Relaxed structures: amorphous SiO2/HfO2 with an oxide layer of 50% B and 50% Eu

Each slab has the added oxide between SiO2 below and HfO2 above. Learned potentials melted, quenched and relaxed it. DFT then relaxed only its middle, for up to 12 steps.

A slab (B4Eu4Hf24O108Si24), relaxed in r2SCAN:
164
Lattice="10.5 0 0 0 10.5 0 0 0 29" pbc="T T F"
O 7.487 4.775 5.224
O 4.785 4.361 5.334
O 6.222 2.207 5.497
O 2.153 3.563 5.694
O 9.976 4.324 5.658
O 9.567 6.902 5.689
Si 6.265 3.812 5.783
O 1.538 8.068 5.91
O 0.274 1.742 5.983
Si 8.825 5.439 5.987
O 9.984 9.557 6.078
O 6.051 10.086 6.056
O 8.296 1.01 6.15
Si 0.625 3.317 6.228
Si 3.409 4.463 6.216
O 2.889 5.972 6.238
O 4.306 8.141 6.314
Si 10.488 8.053 6.428
Si 6.728 1.001 6.48
Si 9.77 0.587 6.571
Si 2.859 7.511 6.678
Si 5.507 8.925 7.06
O 6.395 3.799 7.403
O 8.242 5.737 7.474
O 6.797 7.999 7.498
O 0.604 3.731 7.782
O 3.838 4.085 7.75
O 6.477 1.127 8.108
O 0.049 7.833 8.079
O 9.853 0.628 8.178
Si 7.15 6.618 8.291
O 2.609 7.785 8.262
Si 5.287 4.387 8.412
O 4.895 9.647 8.378
O 5.663 5.964 8.479
Si 1.267 8.134 9.092
Si 5.854 0.14 9.222
O 1.523 1.894 9.282
Si 0.467 0.657 9.377
Si 0.876 3.424 9.352
O 1.175 9.697 9.592
O 5.205 3.598 9.805
O 7.693 6.783 9.82
O 7.077 9.864 9.961
O 9.985 3.306 10.141
O 1.736 4.581 10.164
O 7.586 2.671 10.325
O 4.926 0.699 10.414
O 1.175 7.175 10.385
O 10.168 0.918 10.774
Si 6.296 3.401 10.977
Si 2.059 5.942 11
O 3.615 6.397 10.981
Si 9.019 2.243 11.056
O 6.693 4.873 11.445
Si 7.328 6.36 11.371
Si 7.516 9.959 11.523
O 4.016 8.979 11.604
O 8.137 0.926 11.877
O 6.03 7.274 11.853
O 8.611 8.878 11.9
Si 4.72 10.429 11.851
Si 4.432 7.434 11.971
O 5.755 2.624 12.305
O 8.611 6.252 12.333
O 9.157 3.007 12.498
Eu 10.439 9.769 12.541
O 6.191 10.059 12.492
O 1.597 5.864 12.617
O 3.975 0.978 12.794
B 4.585 2.253 13.148
O 3.523 3.244 13.235
Eu 9.931 4.886 13.249
O 1.415 8.387 13.288
O 3.8 7.115 13.453
Si 2.188 7.087 13.766
Eu 7.601 1.858 13.907
O 9.553 0.485 14.139
B 2.894 3.569 14.377
O 5.301 2.05 14.5
O 1.509 3.609 14.487
O 8.858 3.442 15.027
O 1.928 6.671 15.321
O 3.678 3.773 15.554
O 10.087 5.315 15.594
O 10.006 8.572 15.591
Si 4.487 2.342 15.882
O 7.614 0.848 15.979
Hf 9.403 10.391 15.975
Hf 0.372 3.411 16.094
B 8.535 4.359 16.082
O 7.5 5.212 16.116
O 3.285 1.301 16.17
Hf 0.043 6.985 16.547
O 0.115 1.391 16.732
O 5.496 2.273 17.157
O 9.083 3.843 17.332
O 1.627 4.031 17.425
Eu 3.408 6.014 17.35
O 5.419 7.337 17.378
O 1.944 9.51 17.594
O 8.39 9.7 17.636
O 5.234 4.793 17.809
O 5.127 10.093 17.809
Hf 6.858 0.593 17.873
Hf 6.843 6.04 17.852
O 8.927 6.989 17.856
Hf 3.225 0.445 17.962
O 1.29 6.863 18.069
B 0.132 1.36 18.16
O 1.355 1.424 18.734
O 9.474 1.488 18.814
O 3.652 2.124 19.094
Hf 5.272 3.326 19.113
O 6.963 2.112 19.18
O 3.569 7.307 19.188
Hf 1.826 8.421 19.234
Hf 5.204 8.464 19.153
Hf 8.585 8.503 19.221
Hf 8.715 3.31 19.272
Hf 1.919 3.352 19.307
O 6.893 7.322 19.461
O 7.124 4.614 19.563
O 0.02 4.156 19.741
O 3.456 4.551 19.696
O 10.454 9.209 19.675
O 3.444 9.782 19.746
O 6.964 9.844 19.68
O 1.737 3.295 21.357
O 5.239 3.292 21.355
O 8.734 3.294 21.354
O 1.741 8.545 21.361
O 5.234 8.543 21.354
O 8.736 8.543 21.357
O 5.237 5.82 21.549
O 1.736 0.572 21.553
O 5.235 0.571 21.553
O 8.736 0.57 21.551
O 1.737 5.823 21.551
O 8.737 5.822 21.551
Hf 3.486 4.708 21.837
Hf 6.986 4.708 21.838
Hf 10.486 4.71 21.839
Hf 3.485 9.957 21.843
Hf 6.984 9.958 21.839
Hf 10.486 9.959 21.842
Hf 1.736 2.045 22.941
Hf 5.236 2.046 22.942
Hf 8.735 2.046 22.939
Hf 1.738 7.294 22.943
Hf 5.237 7.295 22.939
Hf 8.737 7.295 22.942
O 3.487 3.34 23.313
O 6.986 3.342 23.315
O 10.483 3.342 23.312
O 3.49 8.59 23.319
O 6.984 8.591 23.314
O 10.485 8.591 23.317
O 3.484 0.899 23.368
O 6.986 0.9 23.364
O 10.486 0.9 23.366
O 3.488 6.147 23.364
O 6.987 6.149 23.363
O 10.488 6.149 23.366

A slab (B4Eu4Hf24O108Si24), relaxed in r2SCAN:
164
Lattice="10.5 0 0 0 10.5 0 0 0 29" pbc="T T F"
O 8.751 1.072 5.273
O 0.899 1.515 5.39
O 9.747 3.645 5.481
O 7.981 8.925 5.551
O 6.188 0.344 5.751
O 3.649 1.097 5.805
O 9.071 6.394 5.757
Si 9.928 2.061 5.861
Si 7.746 10.481 5.99
O 7.373 4.471 6.129
Si 8.949 4.845 6.262
Si 2.13 1.106 6.388
Si 8.864 7.868 6.432
O 10.311 8.581 6.511
Si 5.07 1.144 6.603
O 5.533 2.681 6.769
O 1.906 10.106 6.965
Si 6.373 3.944 7.28
O 9.815 1.931 7.49
O 2.064 2.247 7.522
O 8.029 0.079 7.596
O 5.334 5.141 7.621
Si 0.784 9.171 7.648
O 9.45 4.824 7.819
O 8.181 7.773 7.917
O 4.922 0.519 8.103
O 1.421 7.861 8.334
Si 9.256 0.728 8.429
O 7.304 3.575 8.574
O 10.433 10.126 8.66
O 3.167 4.187 8.77
Si 4.35 5.271 8.889
Si 2.384 2.801 8.985
O 3.718 6.763 8.969
Si 8.488 4.567 9.109
Si 2.136 7.002 9.461
Si 7.928 7.491 9.474
O 7.754 5.906 9.597
Si 4.703 0.803 9.685
O 1.198 5.688 9.713
O 8.725 1.391 9.786
O 3.501 1.893 9.768
O 1.134 3.03 9.946
O 5.124 4.824 10.252
O 6.631 8.071 10.283
O 9.188 8.098 10.315
O 6.15 1.122 10.363
O 9.449 4.217 10.351
Si 0.542 4.429 10.508
O 4.104 10.044 10.525
O 2.041 7.882 10.797
Si 7.657 1.179 11.003
O 8.218 10.279 11.633
Si 9.009 8.884 11.74
Si 4.985 5.068 11.848
Si 6.435 7.773 11.902
O 0.88 4.657 12.076
O 3.434 5.564 12.059
Si 4.117 9.812 12.125
O 7.684 2.255 12.187
O 6.01 6.265 12.175
Si 1.504 8.327 12.247
O 0.016 8.992 12.327
O 5.304 8.768 12.455
O 7.912 8.011 12.619
O 2.649 9.376 12.698
O 4.491 0.669 12.946
O 5.327 3.88 12.872
Si 2.061 5.469 12.888
O 1.392 6.959 13.136
Hf 6.895 3.074 13.835
B 4.076 0.741 14.257
O 2.127 4.759 14.296
O 8.092 4.493 14.391
O 3.188 1.668 14.71
O 5.857 7.316 14.791
O 3.461 7.763 14.938
Eu 10.273 4.977 14.992
O 6.806 1.449 15.107
B 4.592 7.029 15.185
O 4.437 10.3 15.22
Eu 6.819 9.382 15.564
O 0.265 3.026 15.661
O 5.839 3.544 15.706
Eu 3.532 3.796 15.792
O 8.997 9.354 15.919
Eu 6.85 5.654 16.142
O 4.357 5.949 16.064
Hf 2.91 0.431 16.462
O 1.606 9.361 16.528
Si 6.181 1.977 16.607
O 1.145 5.964 16.573
Hf 2.372 7.448 16.556
B 0.864 2.901 16.838
O 9.06 5.636 16.816
O 2.026 2.155 17.018
O 4.528 1.972 17.066
O 6.814 7.769 17.138
O 6.464 0.364 17.251
Hf 9.959 9.503 17.529
O 10.298 0.877 17.947
O 6.99 2.666 17.893
O 0.461 3.659 17.95
O 3.183 4.2 18.043
O 3.45 7.547 18.238
O 0.317 7.705 18.323
O 3.384 0.134 18.389
O 6.783 5.447 18.398
Hf 10.048 5.576 18.456
O 8.348 9.282 18.793
Hf 3.687 2.351 18.962
Hf 7.034 7.501 19.03
Hf 7.002 0.287 19.182
Hf 10.347 2.275 19.323
Hf 3.709 5.58 19.324
B 1.248 7.686 19.335
O 9.071 3.989 19.436
Hf 7.012 3.875 19.489
O 5.756 9.157 19.465
Hf 3.745 9.167 19.608
O 4.929 3.896 19.703
O 1.662 6.367 19.718
O 8.776 6.652 19.72
O 5.311 1.362 19.828
O 1.828 1.968 19.829
O 8.555 1.457 19.879
O 5.228 6.732 19.895
O 1.776 8.777 19.887
O 0.018 -0.001 21.435
O 0.025 5.25 21.441
O 3.517 5.242 21.438
O 7.018 5.244 21.436
O 3.519 10.494 21.433
O 7.023 10.493 21.434
O 0.02 2.527 21.627
O 3.52 2.52 21.63
O 7.022 2.52 21.629
O 0.022 7.776 21.629
O 3.52 7.769 21.632
O 7.022 7.77 21.63
Hf 1.768 1.409 21.916
Hf 5.27 1.407 21.917
Hf 8.772 1.408 21.919
Hf 1.77 6.657 21.924
Hf 5.27 6.656 21.921
Hf 8.772 6.659 21.92
Hf 0.021 3.993 23.021
Hf 3.519 3.992 23.021
Hf 7.021 3.991 23.019
Hf 0.021 9.245 23.02
Hf 3.521 9.243 23.018
Hf 7.022 9.243 23.019
O 1.769 0.038 23.388
O 5.27 0.035 23.39
O 8.769 0.036 23.394
O 1.768 2.844 23.445
O 5.271 2.843 23.444
O 8.772 2.844 23.447
O 1.771 5.286 23.4
O 5.269 5.285 23.393
O 8.768 5.285 23.391
O 1.771 8.097 23.448
O 5.271 8.095 23.444
O 8.772 8.094 23.447

A slab (B4Eu4Hf24O108Si24), relaxed in r2SCAN:
164
Lattice="10.5 0 0 0 10.5 0 0 0 30" pbc="T T F"
O 8.5 3.417 5.384
O 6.526 1.433 5.902
Si 7.221 2.867 6.304
O 3.839 0.305 6.472
O 5.876 3.805 6.517
Si 9.366 3.855 6.774
Si 5.399 0.698 6.869
O 9.153 5.465 6.926
O 0.466 3.497 6.994
O 6.089 9.77 7.136
O 1.533 9.385 7.323
Si 2.679 0.043 7.62
O 3.312 3.668 7.617
O 8.234 2.994 7.656
O 7.688 7.738 7.714
Si 4.943 3.433 7.827
O 1.906 1.447 7.852
Si 1.785 3.06 7.919
Si 8.811 6.591 8.047
O 5.182 1.82 8.059
O 10.291 7.312 8.239
Si 6.584 8.789 8.304
Si 1.046 8.331 8.502
O 2.461 7.602 8.945
O 5.242 8.067 8.927
O 5.672 4.279 9.007
O 3.459 9.999 8.966
O 8.081 5.749 9.244
O 1.367 3.552 9.415
O 7.314 9.8 9.353
Si 3.756 8.474 9.498
O 0.505 9.265 9.716
Si 6.876 4.817 9.928
O 7.316 3.425 10.609
O 3.643 4.805 10.571
O 8.791 1.301 10.722
Si 2.264 3.953 10.758
O 10.239 6.844 10.776
Si 7.961 10.364 10.751
Si 10.339 8.474 11.008
O 6.104 5.626 11.139
O 3.63 8.434 11.089
O 9.649 4.019 11.229
O 8.892 9.126 11.226
Si 8.555 2.798 11.4
O 2.677 2.623 11.623
O 1.399 5.015 11.63
Si 10.356 5.436 11.629
Si 4.67 5.174 11.798
O 6.836 0.053 11.87
O 0.722 8.783 12.297
Si 3.935 8.049 12.629
O 4.668 1.101 12.685
O 4.684 3.831 12.743
O 4.169 6.449 12.678
Si 3.78 2.451 12.842
O 8.328 2.562 12.996
O 5.204 8.93 13.037
Si 5.756 10.451 13.03
O 9.935 5.998 13.059
O 2.805 8.532 13.706
Si 1.226 8.927 13.817
O 2.987 2.249 14.216
O 7.928 4.767 14.35
Si 7.983 3.153 14.477
O 0.905 10.334 14.493
O 6.292 0.014 14.571
Si 10.164 6.44 14.571
O 0.509 7.801 14.749
B 7.606 5.974 14.867
O 6.339 6.409 15.032
O 8.559 10.247 15.147
O 6.665 2.64 15.166
O 8.67 6.827 15.166
O 0.392 5.268 15.335
B 7.3 9.87 15.311
O 9.265 2.778 15.461
Hf 10.094 0.885 15.611
Si 2.796 2.01 15.824
B 5.44 6.07 15.999
O 1.2 2.343 16.126
O 4.207 6.635 16.06
O 6.943 8.924 16.213
O 3.034 0.489 16.384
O 3.754 3.129 16.524
Eu 4.67 9.326 16.54
Hf 0.175 4.015 16.812
O 5.732 5.159 16.989
Eu 6.022 2.728 17.215
O 9.941 0.532 17.437
O 5.57 0.576 17.429
Hf 3.54 5.078 17.463
O 9.143 5.418 17.501
Eu 8.665 7.812 17.582
O 1.677 4.757 17.73
B 8.77 4.5 18.433
O 9.76 3.518 18.654
O 6.966 7.089 18.704
O 4.57 3.911 18.847
O 0.147 9.036 18.816
O 4.138 9.16 18.776
Eu 2.087 10.459 18.791
O 7.491 4.276 18.921
O 4.032 6.412 18.879
O 7.439 1.557 18.997
O 7.671 9.483 18.997
Hf 5.655 0.303 19.434
Hf 9.231 0.359 19.397
Hf 5.812 5.631 19.39
O 3.756 1.287 19.522
O 0.656 1.331 19.668
O 9.157 7.121 20.142
O 2.019 6.956 20.423
Hf 3.743 7.94 20.459
Hf 7.419 8.138 20.531
Hf 4.054 2.928 20.575
Hf 7.503 2.901 20.608
Hf 0.235 3.04 20.578
Hf 0.382 8.043 20.575
O 5.78 1.792 20.843
O 5.641 6.978 20.847
O 9.099 1.727 20.922
O 2.168 3.73 20.883
O 2.211 9.437 20.899
O 5.758 4.288 21.014
O 5.74 9.496 20.987
O 9.204 9.537 21.039
O 9.149 4.231 21.083
O 3.927 8.28 22.649
O 0.428 3.036 22.657
O 3.925 3.028 22.658
O 7.422 3.032 22.661
O 0.426 8.286 22.658
O 7.426 8.284 22.654
O 0.428 0.312 22.844
O 7.428 0.311 22.847
O 3.926 5.554 22.846
O 7.427 5.559 22.848
O 3.928 0.307 22.852
O 0.425 5.563 22.855
Hf 2.173 4.444 23.14
Hf 5.676 4.439 23.14
Hf 9.177 4.446 23.142
Hf 2.176 9.694 23.136
Hf 5.678 9.693 23.136
Hf 9.178 9.695 23.136
Hf 0.428 1.779 24.238
Hf 3.927 1.777 24.243
Hf 7.427 1.777 24.242
Hf 0.427 7.033 24.243
Hf 3.927 7.028 24.233
Hf 7.427 7.03 24.237
O 2.173 3.071 24.615
O 5.672 3.072 24.619
O 9.179 3.071 24.612
O 2.179 8.323 24.609
O 5.676 8.322 24.608
O 9.176 8.325 24.61
O 2.175 0.629 24.665
O 5.68 0.63 24.664
O 9.178 0.629 24.664
O 2.179 5.882 24.666
O 5.677 5.881 24.66
O 9.174 5.883 24.671

A slab (B4Eu4Hf24O108Si24), relaxed in r2SCAN:
164
Lattice="10.5 0 0 0 10.5 0 0 0 29" pbc="T T F"
O 1.021 2.878 5.438
O 8.848 3.365 5.418
O 9.662 0.844 5.569
O 3.728 3.622 5.604
O 1.872 5.429 5.625
O 8.555 5.945 5.647
O 8.934 8.699 5.565
O 5.6 1.878 5.906
O 6.349 4.383 5.9
Si 10.038 2.383 5.958
Si 2.183 3.877 6.033
Si 7.954 4.515 6.164
O 3.03 7.819 6.252
Si 8.817 10.15 6.3
Si 5.149 3.364 6.352
Si 9.135 7.288 6.367
O 4.617 9.996 6.42
O 7.244 10.468 6.417
O 0.26 7.228 6.545
Si 1.817 6.752 6.58
Si 5.798 0.552 6.797
Si 4.233 8.568 7.087
O 5.679 7.827 7.282
O 10.024 2.492 7.586
O 2.139 3.711 7.654
O 8.223 7.359 7.726
O 8.171 4.303 7.779
O 9.385 9.998 7.801
O 4.959 3.397 7.979
O 2.187 6.271 8.091
O 5.723 0.973 8.379
Si 9.48 3.697 8.528
Si 6.803 7.678 8.451
O 0.044 4.913 8.63
O 3.749 8.803 8.601
O 1.15 9.013 8.599
Si 1.66 4.864 8.687
Si 10.202 9.527 9.083
Si 5.37 2.379 9.159
O 6.297 6.424 9.381
O 6.963 8.914 9.494
Si 2.497 9.194 9.472
O 2.697 0.256 9.719
O 9.346 3.14 10.003
O 9.421 8.454 10.049
O 10.367 0.314 10.087
O 6.581 2.982 10.059
O 4.118 2.321 10.19
O 2.175 4.6 10.21
Si 3.053 1.327 10.847
O 2.37 8.358 10.825
Si 7.969 8.703 10.797
Si 6.046 6.513 10.985
O 1.578 1.94 11.213
O 4.678 7.265 11.378
Si 0.323 0.936 11.485
Si 9.538 3.495 11.552
Si 6.604 3.598 11.585
O 5.855 5.034 11.614
O 7.359 7.343 11.557
Si 1.849 4.739 11.812
O 8.009 9.906 11.826
O 0.225 4.5 11.953
Si 3.194 7.558 11.964
O 8.133 4.05 12.069
O 3.606 0.621 12.175
O 9.704 1.959 12.17
O 2.332 6.214 12.26
O 6.161 2.465 12.601
O 0.727 10.319 12.595
O 2.534 3.753 12.923
Eu 7.589 0.981 13.265
O 3.337 8.451 13.287
Hf 3.576 10.337 13.915
O 5.723 10.284 14.023
Si 0.343 9.899 14.135
O 10.117 8.504 14.334
O 9.808 0.587 14.592
Hf 2.886 3.37 14.8
O 3.613 1.621 14.873
O 1.748 9.97 15.011
B 5.888 9.456 15.064
O 7.81 2.236 15.167
O 4.789 4.363 15.158
Eu 8.78 7.088 15.246
O 2.793 5.562 15.319
B 4.176 5.572 15.3
O 4.847 6.771 15.435
O 7.038 9.041 15.636
O 4.64 9.125 15.664
O 10.361 5.747 15.755
O 1.133 3.025 15.902
Hf 9.572 1.928 16.049
B 4.324 7.841 16.087
Eu 6.641 3.489 16.518
O 7.247 5.781 16.481
Hf 1.388 5.637 16.836
O 3.538 7.755 17.203
O 0.405 0.949 17.325
O 8.87 3.427 17.258
O 8.902 8.033 17.305
O 8.416 0.572 17.386
O 3.155 3.993 17.402
Eu 1.791 9.509 17.395
B 6.564 6.107 17.596
O 3.036 0.858 17.666
Hf 7.42 9.356 17.676
Hf 1.753 2.496 17.912
O 0.977 7.271 17.913
O 6.279 7.388 18.073
O 5.445 2.421 18.314
O 0.8 4.453 18.298
O 5.976 5.047 18.28
O 5.633 9.767 18.537
Hf 4.451 0.824 19.019
Hf 4.342 4.137 19
Hf 9.868 7.741 19.029
Hf 9.692 0.715 19.068
Hf 9.526 3.984 19.073
Hf 4.478 7.824 19.077
O 0.373 9.529 19.113
O 0.409 2.322 19.389
O 8.882 5.919 19.471
O 3.591 6.023 19.495
O 3.29 9.373 19.52
O 8.381 9.371 19.51
O 8.409 2.346 19.631
O 3.182 2.499 19.605
O 4.466 0.681 21.196
O 9.713 0.678 21.177
O 4.464 4.179 21.195
O 9.714 4.173 21.18
O 4.466 7.675 21.195
O 9.714 7.678 21.178
O 1.938 0.677 21.383
O 7.185 0.674 21.38
O 1.939 4.173 21.386
O 7.184 4.175 21.374
O 1.94 7.678 21.385
O 7.186 7.674 21.371
Hf 3.056 2.425 21.682
Hf 8.303 2.425 21.659
Hf 3.057 5.926 21.679
Hf 8.304 5.924 21.658
Hf 3.054 9.428 21.678
Hf 8.302 9.424 21.657
Hf 0.461 0.674 22.767
Hf 5.721 0.673 22.778
Hf 0.466 4.172 22.768
Hf 5.721 4.174 22.775
Hf 0.465 7.675 22.766
Hf 5.723 7.672 22.773
O 9.671 2.424 23.133
O 9.672 5.926 23.133
O 4.425 9.428 23.15
O 9.669 9.43 23.132
O 1.613 2.422 23.203
O 4.427 2.429 23.155
O 6.869 2.425 23.191
O 1.612 5.925 23.195
O 4.425 5.926 23.155
O 6.87 5.925 23.189
O 1.611 9.425 23.199
O 6.869 9.419 23.192

A slab (B4Eu4Hf24O108Si24), relaxed in r2SCAN:
164
Lattice="10.5 0 0 0 10.5 0 0 0 29" pbc="T T F"
O 0.058 4.29 5.143
O 0.013 8.662 5.135
O 8.322 10.027 5.213
O 9.067 2.102 5.251
O 1.52 6.485 5.385
O 8.272 7.332 5.408
O 6.614 1.457 5.532
O 2.605 4.09 5.508
O 2.578 8.879 5.474
O 8.034 4.657 5.605
Si 9.26 3.594 5.812
Si 9.034 8.709 5.784
Si 8.101 0.973 5.887
Si 1.323 4.971 5.882
Si 1.286 8.006 5.863
O 4.821 10.1 5.898
O 4.25 2.17 5.992
O 4.728 7.453 6.029
O 4.949 4.838 6.33
Si 3.943 8.838 6.325
Si 5.319 1.043 6.388
Si 3.852 3.66 6.42
Si 8.076 6.075 6.412
Si 5.199 6.271 7.035
O 6.773 6.34 7.296
O 9.481 3.463 7.429
O 9.126 8.83 7.409
O 8.233 0.871 7.51
O 1.112 4.947 7.51
O 9.29 6.03 7.493
O 1.049 8.034 7.475
O 3.565 8.89 7.904
O 5.707 0.946 7.978
O 3.523 3.583 7.98
Si 10.117 4.784 8.133
Si 10.39 8.672 8.411
O 4.507 6.543 8.482
Si 7.152 0.854 8.729
O 1.491 1.993 8.757
O 0.513 10.057 8.947
Si 3.514 7.683 9.046
Si 2.718 3.021 9.223
O 2.164 6.868 9.468
O 9.829 7.756 9.621
O 10.465 5.061 9.686
Si 0.744 0.909 9.757
O 7.412 2.115 9.769
O 7.716 10.289 9.848
O 3.7 2.128 10.175
O 2.313 4.257 10.173
Si 1.436 5.623 10.237
O 9.886 1.439 10.42
O 4.087 8.38 10.38
Si 8.317 1.109 10.753
O 1.764 0.596 11.055
O 7.456 7.773 11.116
Si 9.093 7.812 11.081
Si 3.217 1.261 11.427
O 4.347 0.15 11.772
O 1.357 6.124 11.77
O 9.736 9.104 11.774
O 9.362 6.433 11.935
Si 4.093 8.992 11.858
O 8.003 1.069 12.295
Si 6.663 7.449 12.496
O 5.507 8.651 12.588
O 3.001 2.151 12.786
O 6.126 5.989 12.795
O 2.827 8.757 12.752
Si 0.132 6.033 12.866
Eu 0.804 9.404 13.161
Eu 6.338 0.415 13.473
O 5.325 2.457 13.486
B 4.05 2.858 13.466
O 0.165 4.586 13.526
O 7.59 8.032 13.761
O 0.217 7.223 14.007
O 0.654 1.018 14.241
O 3.596 3.929 14.171
Eu 1.398 3.13 14.487
Eu 5.701 4.8 14.604
B 10.057 0.542 14.95
B 7.273 7.632 15.024
O 10.072 9.678 15.139
O 9.007 1.381 15.262
O 6.087 7.013 15.363
O 7.419 3.636 15.507
O 6.526 0.146 15.569
Si 8.702 2.801 16.011
Hf 10.224 7.654 15.999
O 10.174 3.525 16.109
O 8.142 7.707 16.076
O 1.763 7.838 16.139
O 2.364 3.245 16.714
O 5.282 5.159 17.043
O 10.3 6.052 17.267
B 2.37 7.426 17.277
O 5.321 2.037 17.401
Hf 6.408 6.976 17.431
Hf 6.574 0.324 17.476
O 8.082 2.356 17.532
Hf 0.85 4.39 17.612
O 2.5 6.081 17.611
O 10.363 8.819 17.628
O 5.691 9.01 17.587
O 0.427 1.311 17.652
O 7.677 5.355 17.722
Hf 6.444 3.771 17.947
Hf 1.351 10.107 17.968
O 2.809 8.48 18.11
Hf 3.48 2.474 18.175
O 8.384 10.483 18.379
O 3.084 0.574 18.545
O 9.91 3.77 18.836
O 7.886 7.522 18.763
Hf 9.467 1.65 19.001
O 5.022 7.079 19.03
O 4.728 3.72 19.234
O 2.122 3.817 19.345
Hf 3.673 5.59 19.278
Hf 8.933 5.675 19.311
Hf 9.237 8.793 19.344
Hf 4.49 9.095 19.307
O 5.777 0.137 19.556
O 0.393 10.233 19.69
O 7.242 4.018 19.829
O 10.254 7.176 19.874
O 2.419 6.591 20.278
O 8.164 1.325 20.67
O 0.124 1.904 20.84
O 3.111 9.59 20.855
O 10.244 5.025 21.041
O 8.047 6.194 21.077
O 8.219 9.025 21.133
O 4.63 5.408 21.194
O 5.534 8.783 21.275
Hf 1.138 3.577 21.439
Hf 6.564 0.128 21.542
Hf 1.423 0.232 21.474
Hf 6.122 3.89 21.46
O 5.427 1.968 21.615
Hf 1.03 6.839 21.696
O 0.572 8.808 21.811
O 2.45 2.128 21.966
Hf 6.701 7.312 22.222
Hf 9.121 1.813 22.385
O 2.066 5.034 22.445
O 7.755 3.308 22.506
Hf 8.91 5.121 22.602
Hf 3.909 8.948 22.678
Hf 9.294 9.092 22.843
O 6.632 5.384 22.909
O 2.613 7.362 22.904
O 10.442 0.364 22.995
Hf 4.036 1.719 23.048
O 10.218 3.502 23.028
Hf 3.92 5.621 23.008
O 7.944 0.27 23.05
O 9.993 6.781 23.088
O 2.715 0.011 23.207
O 5.228 0.029 23.168
O 4.998 7.334 23.441
O 4.367 3.669 23.523
O 7.76 8.07 23.615

A slab (B4Eu4Hf24O108Si24), relaxed in r2SCAN:
164
Lattice="10.5 0 0 0 10.5 0 0 0 29" pbc="T T F"
O 4.976 3.59 5.315
O 7.311 4.863 5.367
O 5.118 6.359 5.376
O 6.064 8.851 5.428
O 5.819 0.955 5.517
O 8.28 0.032 5.648
O 8.697 2.614 5.621
O 0.345 1.408 5.694
O 3.318 1.573 5.794
Si 5.746 4.946 5.832
O 3.46 8.271 6.031
Si 4.845 2.131 6.067
O 9.864 5.05 6.125
Si 5.002 7.804 6.105
Si 6.719 10.214 6.052
Si 9.296 1.217 6.197
Si 8.514 4.124 6.179
Si 1.825 1.175 6.372
O 1.703 10.051 6.377
O 1.164 7.209 6.582
Si 2.095 8.552 6.857
Si 0.31 5.913 7.156
O 5.679 4.941 7.464
O 5.481 2.404 7.577
O 1.847 2.175 7.66
O 7.958 3.794 7.676
O 5.318 7.782 7.705
O 6.62 9.999 7.69
O 9.252 0.925 7.827
O 1.253 4.799 7.889
Si 6.4 3.652 8.148
O 9.771 6.56 8.182
O 2.117 8.838 8.456
Si 1.799 3.466 8.638
Si 5.643 9.071 8.639
O 8.858 8.914 8.856
O 4.357 10.012 8.957
Si 8.95 0.025 9.132
Si 9.411 7.496 9.435
O 3.168 3.802 9.46
Si 2.878 9.747 9.54
O 6.589 3.651 9.718
O 0.77 2.854 9.812
O 2.276 0.698 9.855
O 10.279 0.266 9.988
O 7.743 0.574 10.101
O 6.068 8.526 10.112
O 8.301 6.649 10.255
Si 0.907 1.344 10.395
O 0.081 7.774 10.534
O 2.815 8.876 10.849
Si 3.408 3.847 11.105
Si 6.417 3.813 11.298
O 4.927 4.348 11.493
Si 7.287 0.84 11.644
O 2.453 5.024 11.7
Si 8.063 6.398 11.829
Si 5.933 8.575 11.752
O 6.63 2.306 11.887
O 3.133 2.469 11.852
O 0.67 1.235 12.021
O 7.486 4.873 11.985
O 6.334 10.124 12.133
Si 0.147 7.843 12.159
O 7.018 7.514 12.345
Si 2.97 8.639 12.433
O 4.541 8.135 12.458
O 8.568 0.939 12.667
O 9.493 6.709 12.678
O 1.658 7.629 12.7
O 10.115 9.301 12.676
Si 10.085 0.395 12.963
B 2.335 4.972 13.077
O 2.805 9.944 13.311
O 1.211 4.228 13.519
Eu 2.383 1.492 13.67
O 3.259 5.458 13.921
O 10.467 0.985 14.401
B 0.809 4.049 14.842
O 4.04 2.537 14.995
O 9.949 4.027 15.101
Eu 8.505 2.208 15.19
Eu 9.499 6.284 15.59
O 6.976 3.774 15.736
Eu 4.193 4.705 15.658
O 7.794 7.956 15.69
O 7.59 0.003 15.776
O 1.753 3.937 15.806
O 0.812 7.29 15.877
O 2.614 0.981 16.05
B 3.426 2.067 16.111
B 7.919 9.231 16.146
O 3.485 2.832 17.281
O 8.406 2.113 17.41
O 2.959 5.691 17.434
O 5.646 5.677 17.491
O 8.214 5.764 17.466
O 2.902 9.072 17.532
O 8.258 9.182 17.554
O 0.396 9.268 17.616
O 5.887 2.129 17.702
O 0.718 2.159 17.737
Hf 7.03 3.926 17.719
O 0.334 5.538 17.651
Hf 1.637 7.444 17.655
O 5.781 9.174 17.695
Hf 1.716 0.274 17.775
Hf 1.7 3.996 17.921
Hf 6.966 7.407 17.915
Hf 7.009 0.456 17.967
O 3.253 0.578 19.038
Hf 9.689 2.17 19.099
Hf 4.444 2.282 19.134
Hf 4.288 5.711 19.115
Hf 4.288 9.161 19.056
O 8.479 3.894 19.198
Hf 9.534 5.665 19.156
Hf 9.631 9.184 19.155
O 8.467 0.453 19.344
O 3.218 7.404 19.316
O 8.405 7.445 19.336
O 3.16 3.963 19.393
O 5.735 3.972 19.504
O 0.449 7.436 19.476
O 5.729 7.363 19.541
O 0.493 0.393 19.579
O 5.714 0.441 19.591
O 0.446 3.926 19.606
O 4.572 2.183 21.224
O 9.823 2.178 21.223
O 4.574 5.675 21.218
O 9.822 5.68 21.218
O 4.572 9.192 21.216
O 9.82 9.191 21.214
O 1.847 2.181 21.422
O 7.098 2.177 21.412
O 1.845 5.678 21.415
O 7.096 5.673 21.419
O 1.845 9.182 21.412
O 7.094 9.177 21.416
Hf 0.729 0.431 21.707
Hf 5.979 0.428 21.704
Hf 0.731 3.927 21.71
Hf 5.979 3.924 21.709
Hf 0.732 7.431 21.702
Hf 5.985 7.426 21.706
Hf 3.316 2.179 22.809
Hf 8.562 2.175 22.805
Hf 3.317 5.678 22.801
Hf 8.567 5.674 22.804
Hf 3.316 9.182 22.799
Hf 8.567 9.179 22.801
O 2.163 0.428 23.233
O 4.605 0.431 23.178
O 7.412 0.428 23.23
O 9.854 0.427 23.179
O 2.166 3.932 23.236
O 4.607 3.929 23.182
O 7.415 3.923 23.234
O 9.855 3.929 23.178
O 2.17 7.43 23.224
O 4.609 7.431 23.171
O 7.42 7.425 23.23
O 9.859 7.432 23.171
